Relaxed structures from a DFT study of interstitial Mg in YAl3N4 (Cm)

They can include metastable forms and reference structures, such as a clean host or a free molecule. Learned potentials proposed many of the starting structures, and made any amorphous part.

A periodic cell (Al27MgN36Y9, charge +2), relaxed in r2SCAN:
73
Lattice="0 -9.8123 0 9.1326 0 5.0285 -8.6343 -4.9061 5.0669" pbc="T T T"
N -0.248 -8.191 1.229
N 0.089 -4.96 1.326
N 0.09 -1.613 1.327
Al 1.422 -8.189 2.012
Al 1.814 -4.993 2.042
Al 1.814 -1.574 2.045
Al -1.346 -4.955 2.455
Al -1.346 -1.616 2.454
Al -1.489 -8.191 2.551
N -1.107 -3.285 3.336
N -1.303 -9.848 3.516
N 4.864 -8.195 3.467
N -1.305 -6.535 3.517
N 4.857 -4.87 3.526
N 4.861 -1.708 3.528
N -4.712 -9.845 3.949
N 1.149 -8.19 3.874
N 1.305 -4.964 3.911
N 1.305 -1.606 3.911
N -4.712 -6.54 3.95
N 7.131 -6.534 3.957
N 7.134 -0.041 3.958
N -4.611 -13.097 4.109
Al 0.481 -3.287 4.342
Al -5.634 -11.451 4.404
Al -5.548 -8.193 4.448
Al -5.632 -4.932 4.402
Al 0.344 -9.828 4.463
Al 0.343 -6.554 4.465
Al 6.404 -4.792 4.651
Al 6.406 -1.784 4.654
Al 6.456 -8.194 4.762
Y 3.147 -8.192 4.883
Y -2.49 -3.29 4.927
Y 3.232 -4.92 5.008
Y 3.233 -1.657 5.008
Y -2.824 -9.858 5.114
Y -8.516 -8.193 5.107
Y -2.822 -6.534 5.114
N -6.189 -14.618 6.307
N -6.185 -11.574 6.312
N 3.351 -9.786 6.287
N 3.353 -6.601 6.285
N -2.454 -11.547 6.385
N -2.548 -8.196 6.422
N -2.453 -4.847 6.386
N 0.174 -3.288 6.394
N 3.418 -3.287 6.382
Mg -4.751 -13.099 6.534
N 0.125 -9.806 6.479
N -5.824 -8.19 6.528
N 0.128 -6.582 6.48
N 5.946 -8.192 6.609
N 6.017 -4.915 6.571
N 6.016 -1.658 6.573
Al -0.68 -11.467 7.021
Al -0.679 -4.923 7.023
Al 4.997 -9.823 7.139
Al 4.998 -6.56 7.141
Al -0.835 -8.193 7.151
Al 5.064 -3.287 7.181
Al 1.885 -9.796 7.417
Al 1.888 -6.59 7.415
Al 1.887 -3.286 7.391
Al -4.012 -8.194 7.547
Al -3.145 -11.403 8.032
Al -3.144 -4.986 8.033
N 1.947 -11.466 8.329
N 1.947 -4.921 8.328
N 1.999 -8.193 8.428
N -1.304 -8.194 9.074
Y 0.538 -11.433 10.029
Y 0.541 -4.947 10.034

A periodic cell (Al27MgN36Y9), relaxed in r2SCAN:
73
Lattice="0 -9.8123 0 9.1326 0 5.0285 -8.6343 -4.9061 5.0669" pbc="T T T"
Y 0.028 -6.505 0.015
N -0.4 -8.233 1.222
N 2.103 -6.664 1.23
N -0.034 -4.844 1.339
N 0.028 -1.61 1.368
Al 1.253 -8.215 2.026
Al 1.691 -4.952 2.041
Al 1.757 -1.554 2.063
Al -1.4 -11.429 2.525
Al -1.434 -4.891 2.505
Al -1.584 -8.197 2.595
N 4.888 -8.165 3.5
N -1.314 -6.526 3.503
N 4.902 -4.885 3.46
N -1.245 -3.264 3.463
N 4.844 -1.67 3.502
N -1.385 -9.825 3.577
N 1.236 -11.404 3.925
N -4.788 -9.82 3.932
N 1.13 -8.183 3.882
N 1.257 -4.942 3.902
N -4.729 -3.315 3.934
N -4.711 -6.512 3.983
N 7.117 -0.034 3.975
N 7.132 -6.523 4.053
Al -5.639 -4.901 4.432
Al 0.401 -3.279 4.408
Al -5.592 -11.471 4.494
Al 0.286 -9.803 4.511
Al -5.548 -8.16 4.479
Al 0.324 -6.539 4.458
Al 6.402 -4.823 4.637
Al 6.379 -1.76 4.648
Al 6.461 -8.155 4.806
Y 3.158 -8.194 4.905
Y 3.245 -4.927 4.914
Y 3.197 -1.633 4.971
Y -2.673 -12.975 5.122
Y -8.556 -8.142 5.079
Y -2.798 -6.498 5.113
Y -2.924 -9.931 5.239
N -6.259 -14.568 6.336
N 3.388 -9.791 6.276
N 3.332 -6.567 6.275
N 3.428 -3.295 6.271
N -1.894 -11.425 6.397
N -2.535 -8.175 6.4
N -2.359 -4.846 6.392
N 0.353 -3.349 6.402
N 0.312 -9.682 6.49
N -5.86 -8.173 6.544
N 0.145 -6.57 6.472
N 5.887 -8.171 6.648
N 5.983 -4.907 6.566
N 6.003 -1.65 6.572
Mg -4.966 -12.805 6.746
Al -0.614 -4.891 7.007
Al -0.262 -11.434 7.07
Al -0.812 -8.193 7.128
Al 4.999 -9.822 7.162
Al 4.967 -6.529 7.155
Al 5.042 -3.292 7.154
Al 1.884 -6.568 7.415
Al 1.992 -3.327 7.405
Al 1.984 -9.738 7.457
Al -3.983 -8.177 7.55
Al -3.003 -11.417 7.839
Al -3.13 -4.933 8.01
N 1.848 -11.458 8.293
N 1.941 -4.937 8.364
N 2.024 -8.141 8.457
N -1.334 -8.175 9.055
Y 0.497 -4.957 10.035

A periodic cell (Al27MgN36Y9, charge +1, atomic moments summing to 0.5 μB), relaxed in r2SCAN:
73
Lattice="0 -9.8123 0 9.1326 0 5.0285 -8.6343 -4.9061 5.0669" pbc="T T T"
N -0.367 -8.217 1.229
N 2.213 -6.663 1.218
N 0 -4.874 1.348
N 0.036 -1.614 1.365
Al 1.285 -8.203 2.028
Al 1.729 -4.958 2.045
Al 1.766 -1.564 2.062
Al -1.392 -11.425 2.514
Al -1.414 -4.906 2.5
Al -1.565 -8.188 2.59
N -1.214 -3.267 3.443
N 4.878 -8.158 3.456
N -1.316 -6.525 3.512
N 4.888 -4.885 3.474
N 4.847 -1.671 3.514
N -1.366 -9.824 3.57
N 1.254 -11.401 3.924
N -4.769 -9.831 3.947
N 1.135 -8.177 3.884
N 1.272 -4.943 3.907
N -4.701 -13.107 4.012
N 7.115 -9.837 3.981
N -4.719 -6.517 3.972
N 7.137 -6.517 4.054
Al -5.646 -11.457 4.43
Al -5.648 -4.911 4.42
Al 0.426 -3.277 4.389
Al 0.305 -9.801 4.497
Al -5.554 -8.166 4.476
Al 0.326 -6.536 4.464
Al 6.4 -4.803 4.656
Al 6.381 -1.759 4.66
Al 6.477 -8.162 4.81
Y 3.162 -8.18 4.887
Y 3.243 -4.913 4.946
Y 3.206 -1.634 4.989
Y -2.62 -12.996 5.074
Y -8.597 -11.414 5.071
Y -8.551 -8.155 5.09
Y -2.811 -6.495 5.112
Y -2.89 -9.885 5.199
N -6.26 -14.585 6.324
N 3.373 -9.774 6.276
N 3.333 -6.571 6.275
N 3.422 -3.285 6.317
N -2.049 -11.432 6.417
N -2.541 -8.167 6.408
N -2.377 -4.839 6.39
N 0.296 -3.315 6.398
N 0.254 -9.709 6.487
N -5.851 -8.176 6.543
N 0.139 -6.566 6.478
N 5.897 -8.174 6.64
N 5.985 -4.899 6.578
N 6 -1.646 6.583
Mg -4.929 -12.954 6.665
Al -0.627 -4.892 7.01
Al -0.379 -11.428 7.054
Al -0.824 -8.18 7.138
Al 4.991 -9.819 7.158
Al 4.968 -6.532 7.152
Al 5.043 -3.283 7.178
Al 1.947 -9.74 7.438
Al 1.883 -6.57 7.417
Al 1.948 -3.309 7.399
Al -3.995 -8.174 7.551
Al -3.018 -11.408 7.932
Al -3.128 -4.942 8.014
N 1.872 -11.45 8.302
N 1.933 -4.925 8.353
N 2.011 -8.152 8.453
N -1.333 -8.173 9.066
Y 0.505 -4.956 10.04

A periodic cell (Al27MgN36Y9, charge +1, atomic moments summing to 0.5 μB), relaxed in r2SCAN:
73
Lattice="0 -9.8123 0 9.1326 0 5.0285 -8.6343 -4.9061 5.0669" pbc="T T T"
N -0.498 -1.613 1.133
N 0.099 -8.091 1.399
N 0.095 -4.952 1.394
N -3.142 -11.421 1.912
Al 1.79 -8.072 2.125
Al 1.786 -4.96 2.122
Al 2.307 -1.617 2.257
Al -1.347 -8.16 2.508
Al -1.348 -4.88 2.509
Al -1.352 -11.427 2.712
N 4.125 -1.619 2.829
N 4.689 -8.182 3.409
N 4.687 -4.855 3.413
N -1.23 -6.521 3.507
N -1.135 -9.76 3.562
N -1.136 -3.28 3.564
N 7.129 -6.512 3.932
N 1.316 -8.135 3.996
N -4.64 -6.518 3.984
N 1.314 -4.899 3.994
N 1.397 -1.612 3.951
N -4.618 -13.079 4.066
N -4.623 -9.765 4.064
Al -5.54 -8.161 4.415
Al -5.532 -4.874 4.408
Al 0.491 -9.804 4.507
Al 6.326 -8.206 4.47
Al 0.403 -6.518 4.508
Al 6.327 -4.822 4.469
Al 0.491 -3.234 4.511
Al -5.512 -11.423 4.563
Y 9.048 -6.525 5.017
Y 3.569 -1.613 5.023
Y -2.66 -9.745 5.114
Y 3.242 -8.171 5.082
Y -2.724 -6.517 5.077
Y 3.236 -4.866 5.083
Y -2.656 -3.3 5.119
Y -8.406 -14.653 5.162
Y -8.429 -8.204 5.153
Al 6.939 -1.59 5.283
N -6 -14.601 6.384
N -2.57 -11.425 6.394
N 3.383 -9.83 6.408
N -6 -8.251 6.386
N 3.399 -6.52 6.385
N 3.391 -3.208 6.409
N 0.143 -13.02 6.534
N 0.141 -9.83 6.53
N -2.528 -8.095 6.548
N 0.117 -6.519 6.532
N 6.025 -4.855 6.549
N -5.816 -11.423 6.578
N 6.023 -8.178 6.552
N -2.53 -4.952 6.561
Al 5.089 -6.516 7.136
Al -0.866 -11.424 7.15
Al 5.04 -9.784 7.247
Al -0.702 -8.226 7.183
Al -0.7 -4.814 7.194
Al 5.046 -3.25 7.25
Al -4.259 -14.556 7.338
Al -4.256 -8.303 7.33
Al 1.907 -13.008 7.496
Al -4.041 -11.423 7.536
Al 1.905 -9.838 7.497
Al 1.895 -6.518 7.466
Mg -2.494 -6.529 8.047
N 2.004 -8.156 8.399
N 2.008 -4.876 8.395
N 2.015 -11.424 8.555
N -1.318 -8.113 9.081
N -1.305 -4.9 9.084

A periodic cell (Al27MgN36Y9), relaxed in r2SCAN:
73
Lattice="0 -9.8123 0 9.1326 0 5.0285 -8.6343 -4.9061 5.0669" pbc="T T T"
N 0.166 -8.128 1.208
N 0.184 -4.983 1.204
N 0.172 -1.636 1.347
N 2.762 -6.532 1.599
N 2.753 -0.044 1.559
Al 1.816 -8.178 2.085
Al 1.815 -4.932 2.097
Al 1.839 -1.661 2.147
Al -1.261 -8.145 2.39
Al -1.257 -4.935 2.363
N -3.065 -11.41 2.546
Al -1.201 -1.624 2.577
N 4.81 -1.669 2.966
N -1.045 -3.352 3.336
N -1.029 -9.727 3.365
N 4.65 -8.252 3.439
N -1.178 -6.534 3.379
N 4.666 -4.922 3.404
N 1.327 -8.166 3.95
N -4.842 -9.697 4.043
N -4.52 -6.498 4.047
N 1.331 -4.937 3.954
Al 6.352 -1.811 4.036
N 1.4 -1.677 4.09
N -4.998 -13.133 4.298
Al 6.314 -4.934 4.335
Al 0.44 -9.79 4.449
Al 6.283 -8.256 4.394
Al 0.433 -6.546 4.428
Al 0.397 -3.348 4.457
Y -2.833 -3.266 4.643
Al -5.487 -8.009 4.651
Al -5.54 -5.036 4.72
Al -5.507 -11.418 4.8
Y -2.697 -9.895 4.787
Y 3.579 -1.534 4.75
Y 3.206 -8.137 5.096
Y -2.567 -6.562 5.109
Y 3.224 -4.799 5.085
N -2.856 -11.522 6.175
N -2.564 -8.361 6.244
N -2.578 -4.752 6.215
N -0.085 -10 6.302
N -0.079 -3.199 6.341
N 3.455 -3.04 6.348
N 3.458 -9.876 6.356
N 0.089 -6.565 6.434
N 3.405 -6.464 6.409
N 6.108 -4.863 6.392
Mg 1.389 -11.528 6.476
N 6.056 -8.19 6.494
Al 5.426 -2.952 6.464
N -5.869 -8.188 6.556
Al -1.18 -11.528 6.959
Al -0.829 -8.364 6.963
Al -0.889 -4.807 7.008
Al 5.163 -9.827 7.161
Al 5.116 -6.475 7.151
Al -4.048 -8.292 7.335
Al -4.03 -4.851 7.336
Al -4.114 -11.489 7.508
Al 1.874 -6.5 7.479
Al 2.698 -9.701 7.999
Al 2.835 -3.327 8.033
N 2.138 -11.407 8.512
N 2.091 -8.054 8.543
N 2.076 -4.96 8.545
N -1.303 -8.334 8.784
N -1.562 -11.522 8.852
N -1.433 -4.955 8.881
Y 0.417 -11.462 9.878
Y 0.465 -4.934 10.047
Y 0.498 -8.17 10.062

A periodic cell (Al54MgN72Y18, charge +2), relaxed in r2SCAN:
145
Lattice="-6.4205 -3.2708 -10.0826 -5.9223 -11.4476 0.0128 -11.8446 6.5415 0.0256" pbc="T T T"
Y -12.298 -4.898 -10.059
Y -18.33 -9.766 -10.026
Y -18.295 -3.299 -9.992
Y -12.302 -1.607 -10.027
Y -18.292 -0.047 -10.025
N -12.496 -13.094 -8.792
N -12.237 -9.789 -8.734
N -21.693 -8.078 -8.731
N -18.015 -8.09 -8.706
N -12.175 -6.547 -8.72
N -21.687 -5.018 -8.727
N -17.983 -4.981 -8.698
N -12.21 -3.269 -8.708
N -18.078 -1.675 -8.656
N -12.209 0.067 -8.689
N -18.185 1.601 -8.713
N -15.435 -9.82 -8.591
N -9.509 -8.221 -8.587
N -15.355 -6.542 -8.634
N -9.557 -4.919 -8.613
N -15.397 -3.251 -8.566
N -9.637 -1.633 -8.602
Mg -20.274 -6.552 -8.544
N -15.435 0.047 -8.547
Al -16.243 -8.167 -8.056
Al -10.878 -13.087 -7.999
Al -10.532 -9.864 -8.01
Al -10.485 -6.566 -7.976
Al -16.219 -4.908 -8.039
Al -10.519 -3.291 -7.96
Al -16.476 1.69 -7.992
Al -16.374 -1.608 -7.921
Al -10.51 0.009 -7.947
Al -13.684 -9.827 -7.615
Al -13.614 -6.549 -7.589
Al -7.806 -4.908 -7.626
Al -13.653 -3.258 -7.583
Al -19.585 -1.635 -7.578
Al -7.931 -1.641 -7.622
Al -13.672 0.009 -7.572
Al -18.721 -8.27 -7.067
Al -18.715 -4.817 -7.071
N -13.59 -11.446 -6.634
N -13.591 -8.188 -6.618
N -19.323 -6.54 -6.557
N -7.633 -6.548 -6.639
N -13.594 -4.912 -6.603
N -7.717 -3.277 -6.625
N -13.532 -1.629 -6.601
N -19.346 -3.2 -6.497
N -13.428 1.571 -6.479
N -11.075 -9.829 -6.13
N -17.072 -8.212 -6.073
N -11.091 -6.559 -6.11
N -17.064 -4.87 -6.069
N -11.085 -3.308 -6.092
N -5.232 -1.637 -6.142
N -17.015 1.683 -6.12
N -16.89 -1.559 -6.033
N -11.001 -0.061 -6.049
Al -11.983 -11.438 -5.597
Al -11.961 -8.196 -5.593
Al -6.023 -6.496 -5.608
Al -11.962 -4.929 -5.578
Al -6.095 -3.269 -5.605
Al -11.923 -1.672 -5.574
Al -17.814 -3.071 -5.392
Al -11.895 1.451 -5.369
Al -17.793 -6.544 -5.324
Y -9.178 -13.09 -5.12
Y -9.14 -9.819 -5.05
Y -15.071 -8.214 -5.006
Y -9.144 -6.572 -5.047
Y -15.071 -4.875 -4.982
Y -9.167 -3.283 -4.982
Y -9.067 0.003 -4.977
Y -15.088 1.646 -5.044
Y -14.964 -1.615 -4.939
N -8.985 -11.485 -3.735
N -9.006 -8.2 -3.678
N -14.938 -6.555 -3.694
N -8.978 -4.961 -3.695
N -8.957 -1.629 -3.66
N -14.899 3.299 -3.716
N -12.257 -8.178 -3.552
N -6.32 -6.537 -3.583
N -14.873 -3.278 -3.596
N -6.321 -3.275 -3.574
N -6.324 0.011 -3.58
N -14.885 0.058 -3.65
N -8.995 1.649 -3.624
N -18.146 -6.556 -3.459
N -12.248 -4.92 -3.524
N -18.166 -3.248 -3.495
N -12.239 -1.641 -3.509
N -12.205 1.612 -3.452
Al -7.274 -4.923 -2.96
Al -7.311 -11.447 -2.919
Al -7.31 -8.154 -2.918
Al -13.221 -6.557 -2.926
Al -13.175 -3.286 -2.875
Al -7.248 -1.629 -2.938
Al -13.207 0.001 -2.866
Al -7.271 1.643 -2.906
Al -13.23 3.255 -2.896
Al -10.483 -8.191 -2.559
Al -10.451 -4.956 -2.592
Al -16.414 -3.259 -2.554
Al -4.539 -3.268 -2.603
Al -10.438 -1.606 -2.574
Al -16.406 0.02 -2.583
Al -4.538 -0.006 -2.599
Al -16.37 -6.558 -2.511
Al -10.445 1.631 -2.485
N -10.233 -3.284 -1.684
N -10.353 -9.831 -1.589
N -16.291 -4.893 -1.627
N -4.423 -4.9 -1.609
N -16.285 -1.621 -1.636
N -4.42 -1.641 -1.623
N -10.388 -6.552 -1.545
N -10.347 -0.019 -1.508
N -10.344 3.276 -1.524
N -7.866 -8.172 -1.069
N -13.815 -6.532 -1.065
N -7.837 -4.933 -1.095
N -7.802 -1.617 -1.069
N -1.947 -0.009 -1.094
N -13.787 3.254 -1.055
N -13.784 -0.013 -1.021
N -7.826 1.647 -1.032
N -13.715 -3.273 -0.879
Al -8.743 -6.555 -0.56
Al -14.741 -4.925 -0.568
Al -2.829 -4.916 -0.56
Al -8.635 -3.271 -0.64
Al -14.736 -1.61 -0.564
Al -2.821 -1.643 -0.573
Al -8.735 -9.817 -0.55
Al -8.7 0.009 -0.529
Al -8.733 3.273 -0.511
Y -11.615 -3.258 -0.078
Y -5.914 -8.159 -0.003
Y -5.923 -4.895 0.001
Y -11.846 6.506 0.01

A periodic cell (Al54MgN72Y18), relaxed in r2SCAN:
145
Lattice="-6.4205 -3.2708 -10.0826 -5.9223 -11.4476 0.0128 -11.8446 6.5415 0.0256" pbc="T T T"
Y -18.235 -9.801 -10.025
Y -24.036 -8.178 -10.009
N -12.222 -9.801 -8.773
N -18.09 -8.08 -8.774
N -12.224 -6.609 -8.75
N -18.173 -4.797 -8.763
N -18.171 -1.698 -8.835
N -12.186 -0.109 -8.838
N -12.203 -13.046 -8.733
N -15.475 -9.818 -8.683
N -15.465 -6.522 -8.652
N -12.228 -3.3 -8.73
N -9.513 -1.659 -8.703
N -18.094 1.57 -8.72
N -21.434 -8.156 -8.637
N -9.569 -4.875 -8.559
N -15.429 -3.295 -8.585
N -15.474 -0.059 -8.629
N -9.576 -8.156 -8.436
N -21.408 -4.96 -8.414
Al -10.46 -0.062 -8.118
Al -16.398 -8.15 -8.024
Al -16.462 -4.876 -8.006
Al -10.528 -3.255 -7.982
Al -16.463 -1.695 -8.043
Al -16.386 1.584 -7.984
Al -10.538 -13.088 -7.925
Al -10.554 -9.827 -7.945
Al -10.557 -6.543 -7.929
Al -19.629 -8.11 -7.757
Al -13.707 -0.099 -7.768
Al -7.771 -4.924 -7.681
Al -7.781 -1.643 -7.676
Al -13.701 -9.819 -7.641
Al -13.706 -6.549 -7.624
Al -19.589 -4.896 -7.576
Al -13.702 -3.286 -7.61
Al -19.578 -1.669 -7.613
N -13.553 1.622 -7.053
N -7.638 -6.55 -6.743
N -7.639 -3.293 -6.74
N -13.592 -11.462 -6.646
N -13.614 -8.195 -6.636
N -19.513 -6.581 -6.592
N -13.571 -4.924 -6.63
N -19.481 -3.269 -6.582
N -13.607 -1.635 -6.629
N -11 -0.086 -6.317
N -16.995 -8.228 -6.175
N -17.01 -1.652 -6.163
N -11.124 -9.827 -6.104
N -11.112 -6.543 -6.095
N -16.995 -4.938 -6.117
N -11.079 -3.262 -6.137
N -5.169 -1.667 -6.093
Al -11.978 1.505 -5.967
N -16.897 1.605 -5.995
Al -6.09 -6.569 -5.696
Al -6.088 -3.287 -5.655
Al -11.952 -1.627 -5.675
Al -11.99 -11.47 -5.596
Al -11.996 -8.18 -5.59
Al -17.868 -6.589 -5.615
Al -11.96 -4.894 -5.586
Al -17.871 -3.28 -5.587
Y -14.732 1.726 -5.233
Y -9.116 -6.575 -5.098
Y -9.116 -3.236 -5.089
Y -9.193 0.05 -5.059
Y -9.172 -9.855 -5.046
Y -15.111 -8.166 -5.006
Y -15.051 -4.824 -5.011
Y -3.243 -1.67 -4.992
Y -15.114 -1.477 -5.009
N -6.615 -6.455 -3.784
N -9.24 -4.91 -3.802
N -8.922 -11.48 -3.671
N -9.037 -8.204 -3.74
N -14.89 -6.496 -3.71
N -6.569 -3.401 -3.747
N -14.899 -3.121 -3.698
N -8.96 -1.593 -3.747
N -14.836 0.226 -3.664
N -9.009 1.653 -3.658
N -12.271 -8.175 -3.568
Mg -5.089 -4.995 -3.558
N -12.33 -4.844 -3.569
N -18.131 -3.238 -3.551
N -12.16 -1.538 -3.623
N -6.287 -0.024 -3.572
N -14.76 3.199 -3.648
N -18.091 -6.571 -3.505
Al -12.846 0.335 -3.542
Al -7.317 -8.125 -3.026
Al -7.601 -4.912 -3.028
Al -7.266 -1.693 -2.999
Al -7.293 1.628 -2.956
Al -13.208 -6.516 -2.935
Al -19.059 -4.897 -2.901
Al -13.205 -3.156 -2.937
Al -13.045 3.239 -2.859
Al -10.501 -8.163 -2.618
Al -10.607 -4.889 -2.62
Al -16.364 -3.216 -2.564
Al -10.399 -1.612 -2.606
Al -4.517 0.022 -2.608
Al -16.312 -6.509 -2.545
N -12.161 1.659 -2.419
Al -10.284 1.652 -2.311
Al -3.695 -3.151 -2.051
Al -15.417 -0.061 -1.979
N -10.299 -9.797 -1.65
N -10.328 -3.258 -1.663
N -10.41 -6.532 -1.633
N -16.206 -4.855 -1.62
N -4.306 -4.853 -1.53
N -16.174 -1.687 -1.467
N -4.305 -1.501 -1.51
N -10.191 -0.095 -1.519
N -10.2 3.395 -1.501
N -7.865 -8.126 -1.154
N -7.926 -4.916 -1.153
N -13.708 -6.503 -1.057
N -7.768 -1.695 -1.11
N -1.797 0.074 -1.05
N -7.854 1.625 -1.077
N -13.718 -3.246 -1.028
N -2.121 -3.149 -0.958
N -14.138 -0.038 -0.665
Al -8.697 -9.776 -0.618
Al -8.789 -6.537 -0.626
Al -14.604 -4.886 -0.583
Al -8.738 -3.266 -0.609
Al -8.669 -0.068 -0.501
Al -8.657 3.31 -0.509
Al -2.763 -1.418 -0.378
Al -2.829 -4.863 -0.221
Al -14.676 -1.782 -0.25
Y -11.976 0.029 -0.25
Y -5.992 -4.924 -0.083
Y -5.887 1.552 -0.083
Y -11.857 3.238 -0.085
Y -5.963 -8.175 -0.041
Y -11.759 -3.19 -0.016
Y -5.881 -1.674 0.01

A periodic cell (Al54MgN72Y18, charge +1, atomic moments summing to 0.5 μB), relaxed in r2SCAN:
145
Lattice="-6.4205 -3.2708 -10.0826 -5.9223 -11.4476 0.0128 -11.8446 6.5415 0.0256" pbc="T T T"
Y -12.335 -4.89 -10.061
Y -18.326 -9.722 -10.048
Y -12.314 -1.59 -10.045
Y -18.321 -0.072 -10.048
Y -18.355 -3.354 -9.946
N -12.58 -13.128 -8.834
N -12.27 -9.747 -8.757
N -21.89 -5.027 -8.77
N -21.738 -8.062 -8.744
N -17.909 -8.084 -8.726
N -12.108 -6.543 -8.741
N -17.561 -4.9 -8.701
N -12.157 -3.254 -8.738
N -18.044 -1.68 -8.682
N -12.204 0.095 -8.719
N -18.19 1.58 -8.732
N -15.413 -9.834 -8.602
N -9.488 -8.236 -8.596
N -15.191 -6.589 -8.645
N -9.53 -4.916 -8.62
N -15.244 -3.167 -8.578
N -9.65 -1.622 -8.606
N -15.425 0.067 -8.553
Mg -20.423 -6.437 -8.463
Al -16.167 -8.155 -8.085
Al -15.903 -4.885 -8.056
Al -10.983 -13.11 -8.016
Al -10.57 -9.858 -8.033
Al -10.438 -6.571 -7.994
Al -10.492 -3.289 -7.976
Al -10.515 0.024 -7.96
Al -16.485 1.691 -8.011
Al -16.34 -1.607 -7.944
Al -13.686 -9.832 -7.62
Al -13.524 -6.583 -7.59
Al -7.797 -4.916 -7.633
Al -13.568 -3.197 -7.588
Al -19.549 -1.659 -7.592
Al -7.966 -1.645 -7.628
Al -13.657 0.045 -7.592
Al -18.558 -4.845 -7.206
Al -18.671 -8.232 -7.11
N -7.635 -6.567 -6.651
N -13.599 -4.9 -6.663
N -13.582 -11.453 -6.638
N -13.559 -8.202 -6.603
N -19.283 -6.519 -6.593
N -19.288 -3.254 -6.574
N -7.727 -3.285 -6.624
N -13.495 -1.582 -6.604
N -13.411 1.615 -6.514
N -11.056 -9.84 -6.136
N -17.053 -8.197 -6.066
N -11.091 -6.562 -6.123
N -11.098 -3.299 -6.107
N -16.889 -1.567 -6.054
N -5.241 -1.649 -6.149
N -10.99 -0.037 -6.056
N -17.027 1.68 -6.131
N -17.025 -4.877 -5.991
Al -11.978 -11.442 -5.598
Al -11.942 -8.212 -5.583
Al -6.023 -6.511 -5.621
Al -11.958 -4.928 -5.593
Al -6.106 -3.275 -5.6
Al -11.914 -1.644 -5.562
Al -17.787 -3.116 -5.419
Al -11.889 1.484 -5.386
Al -17.781 -6.524 -5.318
Y -9.081 -9.835 -5.113
Y -9.146 -6.566 -5.052
Y -21.002 -6.55 -5.136
Y -15.08 1.656 -5.083
Y -15.063 -8.22 -5.013
Y -15.032 -4.895 -4.977
Y -9.187 -3.28 -4.985
Y -14.962 -1.605 -4.971
Y -9.063 -0.003 -4.973
N -9.012 -11.489 -3.764
N -9.021 -8.22 -3.717
N -14.95 -6.578 -3.685
N -9.022 -4.95 -3.697
N -14.911 0.072 -3.683
N -14.934 3.305 -3.738
N -12.27 -8.189 -3.563
N -6.35 -6.536 -3.607
N -12.282 -4.926 -3.562
N -14.902 -3.264 -3.64
N -6.356 -3.276 -3.582
N -9.005 -1.637 -3.644
N -6.354 0.003 -3.589
N -9.023 1.639 -3.625
N -18.176 -6.563 -3.457
N -18.197 -3.249 -3.518
N -12.262 -1.634 -3.524
N -12.231 1.622 -3.469
Al -7.308 -4.926 -2.975
Al -7.334 -11.448 -2.938
Al -7.323 -8.165 -2.938
Al -13.233 -6.565 -2.926
Al -13.207 -3.289 -2.881
Al -7.287 -1.635 -2.934
Al -13.235 0.01 -2.881
Al -7.293 1.641 -2.912
Al -13.261 3.257 -2.913
Al -10.49 -8.206 -2.583
Al -10.491 -4.942 -2.579
Al -16.431 -3.255 -2.581
Al -4.567 -3.268 -2.618
Al -16.423 0.018 -2.601
Al -4.556 -0.009 -2.616
Al -16.395 -6.561 -2.521
Al -10.485 -1.608 -2.545
Al -10.477 1.629 -2.482
N -16.318 -4.893 -1.654
N -16.304 -1.62 -1.664
N -10.364 -9.836 -1.602
N -10.402 -6.572 -1.575
N -4.458 -4.901 -1.625
N -10.332 -3.287 -1.632
N -4.457 -1.642 -1.629
N -10.396 -0.003 -1.487
N -10.359 3.281 -1.526
N -7.871 -8.177 -1.091
N -13.826 -6.527 -1.069
N -7.882 -4.933 -1.127
N -7.846 -1.621 -1.074
N -13.825 -0.004 -1.059
N -1.976 -0.016 -1.117
N -7.838 1.658 -1.053
N -13.824 3.252 -1.074
N -13.77 -3.306 -0.99
Al -8.739 -9.816 -0.561
Al -8.754 -6.568 -0.585
Al -14.76 -4.906 -0.593
Al -2.858 -4.926 -0.582
Al -8.692 -3.279 -0.635
Al -14.735 -1.629 -0.573
Al -2.848 -1.646 -0.588
Al -8.725 0.031 -0.531
Al -8.742 3.285 -0.519
Y -5.898 -8.155 0.001
Y -5.972 -4.871 -0.027
Y -11.722 -3.168 0.026
Y -11.868 6.481 -0.022

A periodic cell (Al27MgN36Y9, charge +1, net moment 1 μB), relaxed in HSE06:
73
Lattice="0 -9.8123 0 9.1326 0 5.0285 -8.6343 -4.9061 5.0669" pbc="T T T"
N -0.371 -8.216 1.226
N -0.001 -4.879 1.339
N 0.032 -1.615 1.354
Al 1.277 -8.204 2.024
Al 1.729 -4.959 2.038
Al 1.762 -1.563 2.056
Al -1.387 -11.427 2.512
Al -1.408 -4.91 2.499
Al -1.561 -8.191 2.591
N -1.215 -3.271 3.446
N 4.875 -8.157 3.464
N -1.315 -6.528 3.519
N 4.888 -4.883 3.483
N 4.846 -1.669 3.521
N -1.368 -9.828 3.574
N 1.26 -11.401 3.921
N 1.146 -8.177 3.882
N 1.282 -4.944 3.903
N -4.696 -13.105 4.015
N -4.767 -9.832 3.951
N 7.119 -9.834 3.984
N -4.715 -6.514 3.978
N 7.136 -6.517 4.059
Al -5.658 -11.457 4.416
Al -5.653 -4.908 4.417
Al 0.432 -3.278 4.381
Al 0.308 -9.799 4.494
Al -5.555 -8.164 4.475
Al 0.333 -6.537 4.463
Al 6.403 -4.799 4.665
Al 6.382 -1.759 4.666
Al 6.474 -8.161 4.816
Y 3.166 -8.181 4.893
Y 3.247 -4.915 4.947
Y 3.206 -1.633 4.989
Y -2.62 -12.996 5.077
Y -8.6 -11.418 5.068
Y -8.552 -8.157 5.09
Y -2.806 -6.495 5.115
Y -2.888 -9.886 5.198
N -6.27 -14.583 6.32
N -6.425 -11.573 6.277
N 3.372 -9.777 6.273
N 3.333 -6.57 6.272
N 3.422 -3.286 6.311
N -2.063 -11.432 6.418
N -2.543 -8.167 6.404
N -2.376 -4.838 6.389
N 0.295 -3.312 6.392
N 0.254 -9.707 6.486
N -5.853 -8.174 6.544
N 0.143 -6.566 6.478
N 5.896 -8.173 6.647
N 5.987 -4.899 6.585
N 6 -1.647 6.588
Mg -4.936 -12.959 6.667
Al -0.384 -11.426 7.04
Al -0.622 -4.891 7.005
Al -0.824 -8.176 7.138
Al 4.989 -9.821 7.16
Al 4.967 -6.53 7.155
Al 5.041 -3.284 7.176
Al 1.948 -9.74 7.437
Al 1.887 -6.571 7.418
Al 1.949 -3.31 7.394
Al -3.988 -8.173 7.557
Al -3.017 -11.406 7.942
Al -3.123 -4.941 8.016
N 1.861 -11.451 8.299
N 1.926 -4.923 8.354
N 2.008 -8.152 8.456
N -1.33 -8.171 9.069
Y 0.504 -4.954 10.042
